Relaxed crystal structures

LiTl2CrCl6 (P-3m1), relaxed in r2SCAN+U:
{"group": "P-3m1", "cell": {"a": 6.913, "c": 6.038}, "sites": [["Li", "1a", 0, 0, 0], ["Tl", "2d", "1/3", "2/3", 0.2981], ["Cr", "1b", 0, 0, 0.5], ["Cl", "6i", 0.1595, 0.8405, 0.7293]]}

TlCrCl3 (C2/c), relaxed in r2SCAN+U:
{"group": "C2/c", "cell": {"a": 6.973, "b": 11.902, "c": 6.36, "beta": 94.96}, "sites": [["Cr", "4a", 0, 0, 0], ["Tl", "4e", 0, 0.6601, 0.25], ["Cl", "4e", 0, 0.1546, 0.25], ["Cl", "8f", 0.7472, 0.9157, 0.1753]]}

Na2CrCl4 (P21/c), relaxed in r2SCAN+U:
{"group": "P2_1/c", "cell": {"a": 3.95, "b": 11.525, "c": 6.939, "beta": 92.4}, "sites": [["Cr", "2a", 0, 0, 0], ["Na", "4e", 0.4841, 0.3179, 0.0951], ["Cl", "4e", 0.4402, 0.0473, 0.2423], ["Cl", "4e", -0.0109, 0.1964, 0.8847]]}

KCrCl3 (Pnma), relaxed in r2SCAN+U:
{"group": "Pbnm", "cell": {"a": 6.997, "b": 7.363, "c": 9.591}, "sites": [["Cr", "4b", 0.5, 0, 0], ["K", "4c", 0.9836, 0.065, 0.25], ["Cl", "4c", 0.0747, 0.495, 0.25], ["Cl", "8d", 0.7272, 0.3092, 0.036]]}

CsCrCl3 (Cc), relaxed in r2SCAN+U:
{"group": "Cc", "cell": {"a": 7.238, "b": 12.704, "c": 12.065, "beta": 91.76}, "sites": [["Cs", "4a", 0, -0.0037, 0], ["Cs", "4a", -0.0035, 0.6614, 0.2533], ["Cr", "4a", 0.9936, 0.3247, 0.1219], ["Cr", "4a", -0.0074, 0.3333, 0.3845], ["Cl", "4a", 0.9987, 0.4819, 0.0133], ["Cl", "4a", 0.2666, 0.2442, 0.9999], ["Cl", "4a", 0.7442, 0.2467, -0.0026], ["Cl", "4a", 0.2185, 0.4031, 0.2593], ["Cl", "4a", 0.7537, 0.4077, 0.265], ["Cl", "4a", 0.994, 0.1688, 0.2334]]}

Cs2Cr2Cl5F (Cc), relaxed in r2SCAN+U:
{"group": "Cc", "cell": {"a": 7.248, "b": 12.644, "c": 11.902, "beta": 94.75}, "sites": [["Cs", "4a", 0, -0.0032, 0], ["Cs", "4a", -0.0091, 0.6458, 0.2621], ["Cr", "4a", -0.0251, 0.3226, 0.1302], ["Cr", "4a", -0.0286, 0.329, 0.3855], ["Cl", "4a", 1.0009, 0.4843, 0.0242], ["Cl", "4a", 0.278, 0.2483, 1.0143], ["Cl", "4a", 0.7615, 0.2435, -0.0166], ["F", "4a", 0.1194, 0.3844, 0.265], ["Cl", "4a", 0.7107, 0.3995, 0.2686], ["Cl", "4a", -0.0233, 0.1612, 0.2381]]}

CuCrCl4F (C2/c), relaxed in r2SCAN+U:
{"group": "C2/c", "cell": {"a": 10.534, "b": 8.063, "c": 7.675, "beta": 102.09}, "sites": [["Cr", "4a", 0, 0, 0], ["Cu", "4c", 0.25, 0.25, 0], ["F", "4e", 0, 0.009, 0.25], ["Cl", "8f", 0.2273, 0.9766, 0.0647], ["Cl", "8f", 0.0375, 0.2862, 0.9997]]}

Mn2CrCl6 (Pnnm), relaxed in r2SCAN+U:
{"group": "Pnnm", "cell": {"a": 6.35, "b": 5.925, "c": 10.965}, "sites": [["Cr", "2a", 0, 0, 0], ["Mn", "4e", 0, 0, 0.3345], ["Cl", "4g", 0.3463, 0.27, 0], ["Cl", "8h", 0.343, 0.2749, 0.3375]]}

CoCrCl4 (Fdd2), relaxed in r2SCAN+U:
{"group": "Fdd2", "cell": {"a": 12.552, "b": 11.708, "c": 7.092}, "sites": [["Cr", "8a", 0, 0, 0], ["Co", "8a", 0, 0, 0.5007], ["Cl", "16b", 0.1745, 0.1398, 0.9996], ["Cl", "16b", 0.1703, 0.1384, 0.5001]]}

MnCrCl4 (Fdd2), relaxed in r2SCAN:
{"group": "Fdd2", "cell": {"a": 12.662, "b": 11.841, "c": 7.168}, "sites": [["Cr", "8a", 0, 0, 0], ["Mn", "8a", 0, 0, 0.5003], ["Cl", "16b", 0.1725, 0.1393, 0.0081], ["Cl", "16b", 0.1698, 0.1365, 0.4938]]}
